Relaxed structures: Pm-3m SrHg(110) on Fm-3m YSe(100)

3 cells of SrHg(110) on 4 of YSe(100), with [1-10] along [001]; the film is strained by +2.8% and −3.1% in the plane and +0.7% along its normal. The learned potential PET-MAD placed the film on the substrate, for up to three pairs of terminations. DFT then relaxed up to 6 Å on each side of the interface, with the rest of the substrate held and the rest of the film rigid, and the same atoms of each slab alone.

The interface (15 Hg, 20 Se, 15 Sr and 20 Y atoms), relaxed in r2SCAN+rVV10:
70
Lattice="4.0599 4.0599 0 -8.1197 8.1197 0 0 0 40.32" pbc="T T F"
Se -2.03 6.088 7.259
Se 2.03 6.088 7.259
Se -6.09 10.147 7.259
Se -2.03 10.147 7.259
Y 0 4.057 7.656
Y -4.06 8.117 7.656
Y 0 8.117 7.656
Y -4.06 12.177 7.656
Y -2.03 6.083 10.233
Y 2.03 6.083 10.233
Y -6.09 10.143 10.233
Y -2.03 10.143 10.233
Se -0.001 4.055 10.379
Se -4.061 8.115 10.379
Se -0.001 8.115 10.379
Se -4.061 12.175 10.379
Y 0 0 13.171
Se -2.03 2.03 13.171
Se 2.03 2.03 13.171
Y -4.06 4.06 13.171
Y 0 4.06 13.171
Se -6.09 6.09 13.171
Se -2.03 6.09 13.171
Y -4.06 8.12 13.171
Se 0.002 4.059 15.986
Se -4.059 8.12 15.986
Se -0.021 8.097 15.993
Se -4.082 12.155 15.995
Y 2.01 2.009 16.109
Y 2.02 6.088 16.133
Y -2.03 10.138 16.132
Y -2.044 6.073 16.158
Y -0.118 3.894 18.791
Y -3.982 4.136 18.812
Y -4.228 7.999 18.792
Y -7.991 8.243 18.809
Se 2.142 2.142 18.968
Se 1.891 5.962 19.039
Se -2.156 10.006 19.034
Se -1.953 6.165 19.13
Hg -0.414 2.371 21.87
Hg -5.784 7.735 21.864
Sr 2.827 2.858 21.989
Hg -3.193 4.954 21.955
Sr 0.275 5.753 21.969
Sr -2.392 8.428 21.971
Sr 0.858 0.887 24.672
Sr -1.782 3.654 24.718
Hg 1.575 4.331 24.684
Sr -4.494 6.37 24.717
Hg -1.14 7.009 24.697
Hg -3.819 9.724 24.683
Hg -0.454 2.282 27.495
Sr 2.929 2.959 27.495
Hg -3.161 4.989 27.495
Sr 0.222 5.666 27.495
Hg -5.867 7.696 27.495
Sr -2.484 8.372 27.495
Sr 0.901 0.928 30.27
Sr -1.806 3.635 30.27
Hg 1.574 4.312 30.335
Sr -4.512 6.341 30.27
Hg -1.132 7.018 30.335
Hg -3.839 9.725 30.335
Hg -0.455 2.281 33.005
Hg -3.162 4.987 33.005
Hg -5.868 7.694 33.005
Sr 2.931 2.958 33.104
Sr 0.224 5.665 33.104
Sr -2.482 8.371 33.104

The strained slab of Pm-3m SrHg(110) alone (15 Hg and 15 Sr atoms), relaxed in r2SCAN+rVV10:
30
Lattice="4.0599 4.0599 0 -8.1197 8.1197 0 0 0 25.6" pbc="T T F"
Sr 2.906 2.933 7.191
Sr 0.2 5.64 7.191
Sr -2.507 8.347 7.191
Hg -0.479 2.257 7.291
Hg -3.185 4.963 7.291
Hg -5.892 7.67 7.291
Sr 0.875 0.902 10.025
Sr -1.832 3.609 10.025
Hg 1.55 4.287 9.96
Sr -4.539 6.315 10.025
Hg -1.157 6.994 9.96
Hg -3.864 9.7 9.96
Hg -0.481 2.256 12.8
Sr 2.903 2.933 12.8
Hg -3.187 4.963 12.8
Sr 0.196 5.639 12.8
Hg -5.894 7.669 12.8
Sr -2.511 8.346 12.8
Sr 0.875 0.902 15.575
Sr -1.832 3.609 15.575
Hg 1.548 4.285 15.64
Sr -4.539 6.315 15.575
Hg -1.159 6.992 15.64
Hg -3.865 9.698 15.64
Hg -0.482 2.254 18.31
Hg -3.188 4.961 18.31
Hg -5.895 7.667 18.31
Sr 2.904 2.932 18.409
Sr 0.198 5.638 18.409
Sr -2.509 8.345 18.409
